Relaxed structures from a DFT study of C on As's site at the As core of the perfect 60° dislocation in GaAs (F-43m)

They can include metastable forms and reference structures, such as a clean host or a free molecule. Learned potentials proposed many of the starting structures, and made any amorphous part.

The host after the guest has left (288 As and 288 Ga atoms), relaxed in r2SCAN:
576
Lattice="18.9511 -19.7375 -0.8986 22.6495 19.7375 0.508 0 0 16.0337" pbc="T T T"
As 24.826 -0.432 -0.218
As 23.016 -3.707 0.023
Ga 18.336 -2.877 0.013
Ga 25.322 -2.869 0.023
Ga 23.18 -6.171 0.145
As 16.096 -3.743 0.102
As 20.647 -16.862 0.196
Ga 23.028 -16.028 0.188
As 23.191 -13.56 0.227
Ga 25.554 -12.767 0.244
As 25.607 -10.275 0.23
Ga 20.928 -9.452 0.218
As 20.874 -6.991 0.165
As 27.957 -6.92 0.211
Ga 16.267 -6.189 0.222
As 30.336 -3.434 0.191
Ga 16.127 -16.04 0.255
As 16.279 -13.587 0.313
Ga 18.582 -12.741 0.254
As 18.624 -10.285 0.259
Ga 27.952 -9.44 0.275
As 14.03 -7.104 0.34
Ga 30.298 -5.991 0.275
Ga 14.08 -9.517 0.355
Ga 11.656 -3.096 0.411
As 11.786 -10.294 0.494
Ga 32.875 -2.738 0.49
As 11.122 -0.726 0.514
Ga 9.459 -6.357 0.606
As 7.153 -7.055 0.704
As 9.44 -3.971 0.707
As 40.426 -0.439 0.651
As 33.503 -0.318 0.729
Ga 35.914 0.445 0.682
Ga 5.154 -2.859 0.836
As 36.464 2.867 0.826
Ga 34.445 7.039 0.946
As 5.695 -0.447 1.021
Ga 8.134 0.285 0.954
Ga 1.199 0.439 1.032
Ga 32.139 3.967 0.998
As 32.132 6.355 1.048
As 8.818 2.718 1.121
As 29.903 3.108 1.136
Ga 29.811 10.277 1.148
Ga 27.562 7.074 1.231
As 27.519 9.493 1.245
Ga 11.337 3.447 1.276
As 11.316 6 1.268
As 25.314 6.187 1.348
Ga 13.652 6.925 1.334
As 13.656 9.446 1.281
Ga 16.001 10.273 1.349
Ga 22.973 10.282 1.342
Ga 25.326 13.587 1.322
Ga 25.447 3.743 1.411
As 18.409 6.159 1.413
Ga 20.714 6.987 1.403
As 20.669 9.447 1.372
As 23.023 12.737 1.368
As 16.061 12.761 1.352
Ga 18.422 13.557 1.391
As 18.618 16.021 1.45
As 25.491 16.037 1.396
As 16.264 2.836 1.483
As 23.213 2.861 1.508
Ga 18.56 3.695 1.503
Ga 20.993 16.862 1.453
As 14.509 -0.496 1.741
Ga 16.738 0.391 1.731
Ga 23.625 0.422 1.743
As 21.37 -0.438 1.77
As 28.274 -0.358 1.777
As 19.521 -3.715 2.037
Ga 21.797 -2.88 1.998
As 26.605 -3.656 2.07
Ga 14.939 -2.922 2.1
Ga 28.949 -2.77 2.125
Ga 30.27 0.904 2.062
As 17.204 -16.886 2.246
Ga 19.54 -16.023 2.208
Ga 22.041 -12.734 2.231
As 22.093 -10.268 2.225
Ga 24.423 -9.452 2.223
As 17.42 -7.011 2.225
As 24.389 -6.976 2.165
Ga 19.699 -6.17 2.162
Ga 26.715 -6.136 2.191
As 19.711 -13.564 2.251
Ga 15.185 -12.736 2.332
As 29.118 -10.314 2.3
Ga 17.484 -9.459 2.268
As 31.475 -6.885 2.31
As 12.808 -3.985 2.345
As 15.203 -10.303 2.361
Ga 12.909 -6.37 2.372
Ga 10.634 -9.527 2.52
Ga 33.852 -6.12 2.452
As 34.012 -3.636 2.501
As 10.616 -7.13 2.57
Ga 36.449 -2.862 2.56
Ga 6.064 -6.218 2.732
As 36.969 -0.432 2.676
Ga 39.352 0.419 2.663
As 6.128 -3.786 2.823
Ga 8.422 -3.104 2.755
Ga 32.572 0.731 2.777
Ga 35.465 3.789 2.85
As 35.542 6.21 2.93
As 2.281 -0.417 3.028
Ga 4.669 0.433 3.039
As 33.174 3.085 2.971
As 8.915 -0.702 3.066
As 5.21 2.863 3.089
Ga 7.656 3.618 3.109
Ga 30.996 7.111 3.076
As 30.961 9.51 3.13
As 11.311 -1 3.215
Ga 28.761 3.902 3.158
As 7.76 6.112 3.156
As 28.717 6.309 3.218
Ga 10.135 6.895 3.241
As 24.111 9.456 3.339
Ga 12.487 10.322 3.263
Ga 26.391 10.303 3.266
As 26.417 12.737 3.311
As 12.675 2.777 3.373
As 26.598 2.913 3.421
Ga 15.023 3.66 3.45
As 14.888 6.139 3.365
As 21.885 6.163 3.412
Ga 17.216 6.978 3.404
Ga 24.163 7.008 3.357
As 17.182 9.452 3.363
Ga 19.512 10.269 3.377
As 19.571 12.733 3.392
Ga 21.901 13.566 3.383
As 22.097 16.023 3.447
Ga 24.433 16.89 3.421
As 19.774 2.861 3.533
Ga 22.046 3.708 3.498
Ga 13.239 0.387 3.665
Ga 20.192 0.418 3.748
Ga 27.046 0.498 3.729
As 17.944 -0.443 3.772
As 24.827 -0.432 3.791
As 23.018 -3.707 4.031
Ga 18.352 -2.88 4.03
Ga 25.323 -2.869 4.032
As 16.114 -3.753 4.108
As 20.649 -16.86 4.202
Ga 23.03 -16.025 4.197
As 23.191 -13.558 4.235
As 25.607 -10.273 4.238
Ga 20.928 -9.452 4.227
As 20.875 -6.991 4.173
As 27.957 -6.918 4.22
Ga 16.272 -6.197 4.233
Ga 23.181 -6.171 4.154
As 30.335 -3.434 4.2
Ga 16.126 -16.038 4.263
As 16.279 -13.585 4.323
Ga 25.553 -12.764 4.254
Ga 18.581 -12.74 4.263
As 18.624 -10.284 4.268
Ga 27.951 -9.437 4.285
Ga 30.298 -5.99 4.284
Ga 11.652 -3.134 4.332
Ga 14.078 -9.502 4.389
As 14.025 -7.086 4.393
As 11.786 -10.291 4.502
Ga 32.874 -2.737 4.498
Ga 9.474 -6.377 4.602
As 7.16 -7.054 4.71
As 9.451 -3.989 4.714
As 40.428 -0.437 4.656
As 33.5 -0.317 4.738
Ga 35.91 0.446 4.69
As 36.462 2.868 4.834
Ga 5.177 -2.853 4.862
As 5.749 -0.432 5.048
Ga 1.202 0.441 5.033
Ga 32.14 3.969 5.007
Ga 34.445 7.042 4.956
Ga 8.179 0.389 5.089
As 8.836 2.786 5.142
As 29.904 3.109 5.145
As 32.132 6.357 5.057
Ga 27.563 7.075 5.24
Ga 29.814 10.277 5.157
Ga 11.367 3.505 5.332
As 11.316 6.035 5.281
Ga 13.661 6.936 5.348
As 13.659 9.454 5.29
As 27.522 9.494 5.254
Ga 25.333 13.592 5.334
Ga 25.448 3.745 5.42
As 18.412 6.161 5.423
As 25.315 6.189 5.357
Ga 20.717 6.988 5.413
As 20.672 9.449 5.382
Ga 16.004 10.277 5.359
Ga 22.976 10.284 5.352
As 23.029 12.741 5.378
As 16.063 12.764 5.361
Ga 18.424 13.559 5.399
As 25.506 16.045 5.41
As 16.27 2.847 5.497
As 23.215 2.862 5.518
Ga 18.572 3.696 5.513
As 18.619 16.023 5.457
Ga 20.994 16.864 5.46
As 14.475 -0.517 5.664
Ga 16.711 0.403 5.715
As 21.384 -0.439 5.788
As 28.274 -0.356 5.787
Ga 23.635 0.424 5.758
Ga 21.805 -2.881 6.011
As 19.53 -3.719 6.051
As 26.605 -3.655 6.08
Ga 14.938 -2.938 6.086
Ga 28.949 -2.769 6.134
Ga 30.27 0.905 6.073
Ga 19.538 -16.021 6.213
Ga 22.04 -12.731 6.239
As 22.093 -10.266 6.233
Ga 24.423 -9.45 6.233
As 17.425 -7.013 6.237
As 24.389 -6.974 6.174
Ga 19.704 -6.173 6.173
Ga 26.716 -6.135 6.201
As 17.203 -16.885 6.252
As 19.711 -13.562 6.259
Ga 15.186 -12.74 6.344
As 29.117 -10.307 6.312
Ga 17.487 -9.46 6.279
As 31.475 -6.883 6.319
As 15.207 -10.308 6.377
Ga 12.87 -6.261 6.396
As 12.745 -3.839 6.373
Ga 10.642 -9.521 6.529
Ga 33.852 -6.12 6.461
As 34.011 -3.635 6.509
As 10.614 -7.12 6.583
Ga 36.447 -2.861 6.567
Ga 6.078 -6.208 6.741
As 36.965 -0.431 6.681
Ga 39.346 0.42 6.665
As 6.166 -3.774 6.839
Ga 8.471 -3.098 6.771
Ga 32.572 0.731 6.787
Ga 35.465 3.789 6.859
As 35.542 6.211 6.939
As 9.099 -0.736 7.047
As 2.278 -0.414 7.027
Ga 4.664 0.436 7.049
As 33.174 3.086 6.98
As 5.209 2.868 7.099
Ga 7.653 3.637 7.146
Ga 30.999 7.116 7.085
As 30.967 9.518 7.139
Ga 28.763 3.905 7.168
As 7.759 6.125 7.17
As 28.72 6.312 7.227
Ga 10.135 6.906 7.264
As 24.114 9.458 7.348
Ga 12.488 10.324 7.274
Ga 26.396 10.307 7.275
As 26.428 12.743 7.32
As 12.682 2.723 7.361
As 26.6 2.915 7.431
As 14.885 6.132 7.376
As 21.886 6.163 7.422
Ga 17.212 6.973 7.413
Ga 24.164 7.009 7.366
As 17.181 9.449 7.372
Ga 19.51 10.267 7.386
As 19.571 12.732 7.4
Ga 21.9 13.565 7.391
Ga 24.431 16.891 7.428
Ga 13.187 0.262 7.544
As 19.773 2.861 7.544
Ga 15.004 3.649 7.458
Ga 22.045 3.707 7.507
As 22.095 16.023 7.453
Ga 20.172 0.414 7.747
Ga 27.049 0.5 7.742
As 17.913 -0.442 7.765
As 24.83 -0.432 7.805
As 23.021 -3.708 8.044
Ga 18.34 -2.88 8.029
Ga 25.326 -2.869 8.043
As 16.099 -3.748 8.114
As 20.645 -16.859 8.207
Ga 23.025 -16.021 8.205
As 23.19 -13.554 8.242
As 25.606 -10.268 8.248
Ga 20.93 -9.453 8.237
As 20.877 -6.992 8.185
As 27.957 -6.917 8.231
Ga 16.268 -6.192 8.238
Ga 23.183 -6.171 8.165
As 30.336 -3.433 8.209
Ga 16.127 -16.041 8.272
As 16.281 -13.588 8.333
Ga 25.552 -12.757 8.268
Ga 18.582 -12.741 8.273
As 18.626 -10.284 8.278
Ga 27.952 -9.435 8.298
Ga 30.299 -5.99 8.293
Ga 14.07 -9.481 8.387
As 14.011 -7.057 8.385
Ga 11.649 -3.028 8.414
As 11.155 -0.652 8.399
As 11.786 -10.287 8.512
Ga 32.874 -2.737 8.507
Ga 9.475 -6.371 8.617
As 7.162 -7.05 8.723
As 9.472 -3.988 8.737
As 40.417 -0.439 8.656
As 33.502 -0.317 8.747
Ga 35.912 0.446 8.699
As 36.463 2.868 8.843
Ga 5.169 -2.857 8.868
Ga 8.153 0.327 9.027
Ga 1.184 0.443 9.029
Ga 32.141 3.97 9.016
Ga 34.447 7.044 8.964
As 5.717 -0.442 9.053
As 8.827 2.746 9.143
As 32.134 6.359 9.066
As 29.905 3.11 9.154
Ga 27.564 7.076 9.249
Ga 29.816 10.28 9.166
Ga 11.357 3.459 9.315
As 11.316 6.009 9.284
As 13.656 9.448 9.299
As 27.523 9.496 9.263
Ga 25.331 13.588 9.341
Ga 25.447 3.744 9.429
As 18.408 6.156 9.431
As 25.315 6.189 9.366
Ga 13.652 6.927 9.357
Ga 20.713 6.985 9.421
As 20.669 9.446 9.39
Ga 16.001 10.273 9.368
Ga 22.974 10.282 9.36
As 23.026 12.738 9.385
As 16.061 12.761 9.369
Ga 18.421 13.557 9.407
As 25.501 16.04 9.415
As 16.259 2.84 9.505
As 23.213 2.861 9.527
Ga 18.56 3.691 9.522
As 18.615 16.021 9.464
Ga 20.989 16.862 9.465
As 14.462 -0.528 9.647
Ga 16.693 0.394 9.724
As 21.366 -0.439 9.793
As 28.278 -0.356 9.797
Ga 23.622 0.423 9.764
Ga 21.796 -2.88 10.016
As 19.519 -3.715 10.056
As 26.607 -3.655 10.09
Ga 14.934 -2.928 10.105
Ga 28.951 -2.769 10.144
Ga 30.272 0.907 10.084
Ga 19.54 -16.024 10.222
Ga 22.042 -12.734 10.25
As 22.095 -10.268 10.243
Ga 24.424 -9.451 10.244
As 17.419 -7.009 10.244
As 24.391 -6.975 10.184
Ga 19.698 -6.17 10.18
Ga 26.717 -6.135 10.211
As 17.205 -16.89 10.26
As 19.713 -13.565 10.268
Ga 15.184 -12.731 10.348
As 29.118 -10.32 10.32
Ga 17.484 -9.457 10.286
As 31.474 -6.886 10.328
As 15.201 -10.297 10.376
Ga 12.871 -6.27 10.409
As 12.751 -3.857 10.398
Ga 10.64 -9.52 10.54
Ga 33.851 -6.122 10.469
As 34.011 -3.637 10.517
As 10.612 -7.122 10.597
Ga 36.447 -2.863 10.575
As 36.968 -0.433 10.69
Ga 39.351 0.416 10.675
Ga 6.071 -6.208 10.752
As 6.153 -3.778 10.846
Ga 8.457 -3.095 10.782
Ga 32.575 0.732 10.796
Ga 35.467 3.791 10.867
As 35.542 6.213 10.948
As 2.242 -0.417 11.024
Ga 4.609 0.442 11.032
As 33.176 3.087 10.988
As 9.031 -0.727 11.06
As 5.201 2.864 11.101
Ga 7.652 3.621 11.144
Ga 30.998 7.116 11.093
As 30.965 9.517 11.148
Ga 28.763 3.905 11.176
As 7.758 6.114 11.172
As 28.72 6.312 11.235
Ga 10.137 6.886 11.268
Ga 12.485 10.319 11.282
Ga 26.393 10.305 11.283
As 26.423 12.74 11.329
As 12.667 2.704 11.361
As 26.6 2.915 11.438
As 14.877 6.123 11.384
As 21.883 6.16 11.43
Ga 17.205 6.967 11.422
Ga 24.161 7.007 11.374
As 17.177 9.444 11.38
As 24.112 9.456 11.357
Ga 19.506 10.263 11.394
As 19.567 12.728 11.407
Ga 21.896 13.562 11.398
Ga 24.42 16.886 11.431
Ga 13.146 0.238 11.532
Ga 14.987 3.637 11.466
Ga 22.04 3.704 11.516
As 22.087 16.019 11.458
As 19.766 2.859 11.552
Ga 27.046 0.499 11.747
As 17.894 -0.443 11.78
As 24.826 -0.432 11.809
Ga 20.156 0.412 11.757
As 23.016 -3.707 12.049
Ga 18.334 -2.878 12.039
Ga 25.322 -2.869 12.049
As 16.095 -3.747 12.128
As 20.646 -16.863 12.218
Ga 23.026 -16.029 12.213
Ga 20.929 -9.452 12.244
As 20.875 -6.991 12.19
As 27.958 -6.921 12.238
Ga 16.264 -6.189 12.249
Ga 23.181 -6.17 12.172
As 30.337 -3.435 12.218
Ga 16.129 -16.043 12.277
As 16.282 -13.59 12.333
As 23.191 -13.56 12.252
Ga 25.555 -12.768 12.274
Ga 18.583 -12.741 12.28
As 18.625 -10.284 12.284
As 25.607 -10.276 12.257
Ga 27.953 -9.441 12.303
Ga 30.299 -5.992 12.301
Ga 14.071 -9.486 12.395
As 14.012 -7.065 12.396
Ga 11.626 -3.024 12.416
As 11.102 -0.654 12.401
As 11.784 -10.287 12.523
Ga 32.876 -2.738 12.516
Ga 9.469 -6.367 12.628
As 7.158 -7.053 12.731
As 40.42 -0.441 12.671
Ga 35.916 0.444 12.708
As 9.454 -3.988 12.751
As 33.505 -0.318 12.755
Ga 5.148 -2.865 12.873
As 36.464 2.866 12.85
As 5.625 -0.44 13.033
Ga 8.02 0.293 13.021
Ga 1.189 0.44 13.046
Ga 32.141 3.97 13.024
Ga 34.446 7.045 12.974
As 8.797 2.711 13.14
As 32.133 6.358 13.074
As 29.905 3.109 13.161
Ga 29.813 10.279 13.175
Ga 11.335 3.417 13.322
As 11.312 5.983 13.294
Ga 27.562 7.075 13.257
As 13.653 9.441 13.306
As 27.521 9.494 13.271
Ga 25.323 13.585 13.348
Ga 25.446 3.744 13.436
As 18.403 6.15 13.439
As 25.314 6.188 13.374
Ga 13.644 6.917 13.364
Ga 20.709 6.981 13.429
As 20.666 9.442 13.398
Ga 15.998 10.269 13.375
Ga 22.97 10.279 13.368
As 23.02 12.734 13.393
As 16.059 12.758 13.377
Ga 18.419 13.555 13.415
As 25.485 16.035 13.42
As 16.247 2.832 13.513
As 23.212 2.861 13.534
Ga 18.551 3.684 13.531
As 18.615 16.019 13.473
Ga 20.989 16.86 13.475
As 14.407 -0.53 13.696
Ga 16.651 0.381 13.738
As 21.369 -0.439 13.795
As 28.275 -0.357 13.803
Ga 23.623 0.423 13.769
Ga 21.795 -2.88 14.024
As 19.519 -3.714 14.063
As 26.605 -3.656 14.096
Ga 14.925 -2.922 14.117
Ga 30.271 0.905 14.088
Ga 19.54 -16.025 14.232
Ga 24.423 -9.453 14.25
As 24.389 -6.976 14.191
Ga 19.7 -6.17 14.186
Ga 26.715 -6.136 14.217
Ga 28.949 -2.77 14.15
As 17.204 -16.887 14.27
As 19.712 -13.566 14.276
Ga 22.042 -12.735 14.257
As 22.093 -10.269 14.25
As 29.118 -10.322 14.327
Ga 17.486 -9.458 14.294
As 17.421 -7.009 14.251
As 31.474 -6.887 14.336
Ga 15.188 -12.745 14.351
As 15.209 -10.315 14.373
Ga 12.863 -6.277 14.414
As 12.743 -3.865 14.394
Ga 33.852 -6.122 14.477
As 34.013 -3.637 14.526
Ga 10.637 -9.519 14.551
As 10.603 -7.12 14.609
Ga 36.45 -2.863 14.585
As 36.971 -0.433 14.701
Ga 39.354 0.418 14.688
Ga 6.068 -6.204 14.757
As 6.154 -3.777 14.847
Ga 8.442 -3.029 14.776
Ga 32.574 0.73 14.802
Ga 35.466 3.787 14.875
As 9.063 -0.688 14.971
As 2.251 -0.418 15.047
As 33.175 3.085 14.996
As 35.542 6.209 14.954
Ga 4.622 0.434 15.064
As 5.202 2.858 15.113
Ga 7.657 3.608 15.142
Ga 30.997 7.114 15.102
Ga 28.762 3.904 15.183
As 7.759 6.104 15.183
As 28.718 6.31 15.243
As 30.963 9.515 15.156
Ga 10.136 6.883 15.268
Ga 12.485 10.318 15.289
Ga 26.391 10.305 15.291
As 26.421 12.74 15.335
As 12.664 2.665 15.382
As 26.599 2.914 15.446
As 14.875 6.117 15.39
As 21.883 6.16 15.438
Ga 17.203 6.965 15.429
Ga 24.161 7.007 15.382
As 17.176 9.443 15.388
As 24.111 9.455 15.364
Ga 19.505 10.263 15.402
As 19.566 12.728 15.416
Ga 21.895 13.562 15.407
Ga 24.42 16.886 15.442
Ga 14.976 3.628 15.474
Ga 22.04 3.705 15.523
As 22.087 16.019 15.469
As 19.767 2.859 15.559
Ga 13.193 0.197 15.692
As 17.906 -0.442 15.777
Ga 20.165 0.412 15.758
Ga 27.045 0.499 15.754
